Relaxed crystal structures

Mn4RuPt3 (I4/mmm), relaxed in PBE:
{"group": "I4/mmm", "cell": {"a": 5.53, "c": 7.395}, "sites": [["Mn", "8f", 0.25, 0.25, 0.25], ["Ru", "2a", 0, 0, 0], ["Pt", "2b", 0, 0, 0.5], ["Pt", "4c", 0, 0.5, 0]]}
